Relaxed point defects in Te3Bi2 (P-3m1)

Each is one defect in a periodic cell, named by the atoms that it adds and removes. Nearby atoms may have rearranged, and its site needn't be the most stable one. Unless it was free, the lattice is the bulk crystal's, which may come from another functional.

One Bi vacancy (Bi23Te36, net moment 1.6 μB), relaxed in r2SCAN+rVV10:
59
Lattice="0 0 10.7488 13.1292 7.5802 0 -13.1292 7.5802 0" pbc="T T T"
Bi -6.546 6.306 2.033
Bi 6.546 6.306 2.033
Bi 0 10.129 2.033
Bi -4.289 2.501 2.091
Bi 4.289 2.501 2.091
Bi -2.122 6.254 2.091
Bi 2.122 6.254 2.091
Bi -10.962 6.405 2.091
Bi 10.962 6.405 2.091
Bi -4.376 10.107 2.068
Bi 4.376 10.107 2.068
Te -2.11 1.308 3.75
Te 2.11 1.308 3.75
Te 0 4.963 3.75
Te -4.357 5.042 3.781
Te 4.357 5.042 3.781
Te -8.75 5.065 3.765
Te 8.75 5.065 3.765
Te -6.573 8.835 3.765
Te -2.176 8.84 3.765
Te 2.176 8.84 3.765
Te 6.573 8.835 3.765
Te 0 12.656 3.781
Te -4.362 2.52 6.97
Te 0 2.527 6.97
Te 4.362 2.52 6.97
Te -10.942 6.333 6.97
Te -6.547 6.307 6.98
Te -2.175 6.308 6.97
Te 2.175 6.308 6.97
Te 6.547 6.307 6.98
Te 10.942 6.333 6.97
Te -4.376 10.107 6.96
Te 0 10.127 6.98
Te 4.376 10.107 6.96
Bi -2.188 1.263 8.695
Bi 2.188 1.263 8.695
Bi -8.713 5.056 8.683
Bi 0 5.053 8.695
Bi 8.713 5.056 8.683
Bi -6.547 8.808 8.683
Bi 6.547 8.808 8.683
Bi -2.166 8.877 8.683
Bi 2.166 8.877 8.683
Bi -4.272 4.993 8.777
Bi 4.272 4.993 8.777
Bi 0 12.755 8.777
Te 0 0.036 10.745
Te -2.157 3.772 10.745
Te 2.157 3.772 10.745
Te -8.749 7.578 10.744
Te -4.374 7.581 10.739
Te 0 7.585 10.744
Te 4.374 7.581 10.739
Te 8.749 7.578 10.744
Te -6.565 11.368 10.739
Te -2.19 11.372 10.739
Te 2.19 11.372 10.739
Te 6.565 11.368 10.739
